Relaxed crystal structures

Li4NbO4 (I4/m), relaxed in r2SCAN:
{"group": "I4/m", "cell": {"a": 7.634, "c": 3.266}, "sites": [["Li", "8h", 0.1573, 0.3345, 0], ["Nb", "2a", 0, 0, 0], ["O", "8h", 0.0797, 0.7587, 0]]}

Na4NbO4 (I-42m), relaxed in r2SCAN:
{"group": "I-42m", "cell": {"a": 5.674, "c": 9.147}, "sites": [["Nb", "2a", 0, 0, 0], ["Na", "4d", 0, 0.5, 0.25], ["Na", "4e", 0, 0, 0.3416], ["O", "8i", 0.1812, 0.1812, 0.1294]]}

K4NbO4 (P-421c), relaxed in r2SCAN:
{"group": "P-42_1c", "cell": {"a": 8.414, "c": 6.311}, "sites": [["Nb", "2a", 0, 0, 0], ["K", "8e", 0.2381, 0.3434, 1.0031], ["O", "8e", 0.1742, 0.044, 0.1717]]}

Na4NbO4 (I4/mmm), relaxed in r2SCAN:
{"group": "I4/mmm", "cell": {"a": 4.343, "c": 10.837}, "sites": [["Nb", "2a", 0, 0, 0], ["Na", "4d", 0, 0.5, 0.25], ["Na", "4e", 0, 0, 0.3961], ["O", "4c", 0, 0.5, 0], ["O", "4e", 0, 0, 0.1838]]}

Na2Li2NbO4 (I4/mmm), relaxed in r2SCAN:
{"group": "I4/mmm", "cell": {"a": 4.049, "c": 11.276}, "sites": [["Nb", "2a", 0, 0, 0], ["Li", "4d", 0, 0.5, 0.25], ["Na", "4e", 0, 0, 0.3889], ["O", "4c", 0, 0.5, 0], ["O", "4e", 0, 0, 0.1888]]}

Na4NbO4 (P2/c), relaxed in r2SCAN:
{"group": "P2/c", "cell": {"a": 14.044, "b": 6.59, "c": 5.465, "beta": 88.11}, "sites": [["Nb", "4g", 0.1924, 0.1426, 0.9072], ["Na", "4g", 0.1916, 0.6232, 0.9083], ["Na", "2e", 0, 0.1216, 0.25], ["Na", "2e", 0, 0.6196, 0.25], ["Na", "4g", 0.386, 0.1227, 0.5512], ["Na", "4g", 0.383, 0.6207, 0.5816], ["O", "4g", 0.1158, 0.1008, 0.6064], ["O", "4g", 0.1065, 0.3345, 0.0465], ["O", "4g", 0.27, 0.1004, 0.2087], ["O", "4g", 0.2783, 0.3345, 0.7701]]}

Li4NbO4 (P2/c), relaxed in r2SCAN:
{"group": "P2/c", "cell": {"a": 12.469, "b": 5.951, "c": 5.117, "beta": 88.7}, "sites": [["Nb", "4g", 0.1924, 0.1501, 0.9066], ["Li", "4g", 0.1907, 0.6231, 0.9085], ["Li", "2e", 0, 0.1344, 0.25], ["Li", "2e", 0, 0.5943, 0.25], ["Li", "4g", 0.3779, 0.1309, 0.5508], ["Li", "4g", 0.3713, 0.6106, 0.5838], ["O", "4g", 0.1058, 0.1166, 0.5809], ["O", "4g", 0.1004, 0.3633, 0.0656], ["O", "4g", 0.288, 0.1159, 0.2242], ["O", "4g", 0.2909, 0.361, 0.7466]]}

Na2Li2NbO4 (P2/c), relaxed in r2SCAN:
{"group": "P2/c", "cell": {"a": 13.406, "b": 6.21, "c": 5.224, "beta": 89.67}, "sites": [["Nb", "4g", 0.1778, 0.1559, 0.9039], ["Li", "4g", 0.181, 0.6276, 0.9063], ["Li", "2e", 0, 0.1267, 0.25], ["Li", "2e", 0, 0.5743, 0.25], ["Na", "4g", 0.382, 0.1254, 0.5568], ["Na", "4g", 0.3774, 0.6163, 0.5858], ["O", "4g", 0.0993, 0.1049, 0.5876], ["O", "4g", 0.0913, 0.3587, 0.0574], ["O", "4g", 0.2609, 0.1104, 0.2167], ["O", "4g", 0.2649, 0.357, 0.7521]]}
